Relaxed crystal structures

TaNi6Al (P63/mmc), relaxed in r2SCAN:
{"group": "P6_3/mmc", "cell": {"a": 5.071, "c": 8.221}, "sites": [["Ta", "2a", 0, 0, 0], ["Ni", "6g", 0.5, 0, 0], ["Ni", "6h", 0.8265, 0.653, 0.25], ["Al", "2c", "1/3", "2/3", 0.25]]}

TaNi6Al (P63/mmc), relaxed in revTPSS:
{"group": "P6_3/mmc", "cell": {"a": 5.054, "c": 8.197}, "sites": [["Ta", "2a", 0, 0, 0], ["Ni", "6g", 0.5, 0, 0], ["Ni", "6h", 0.8266, 0.6532, 0.25], ["Al", "2c", "1/3", "2/3", 0.25]]}
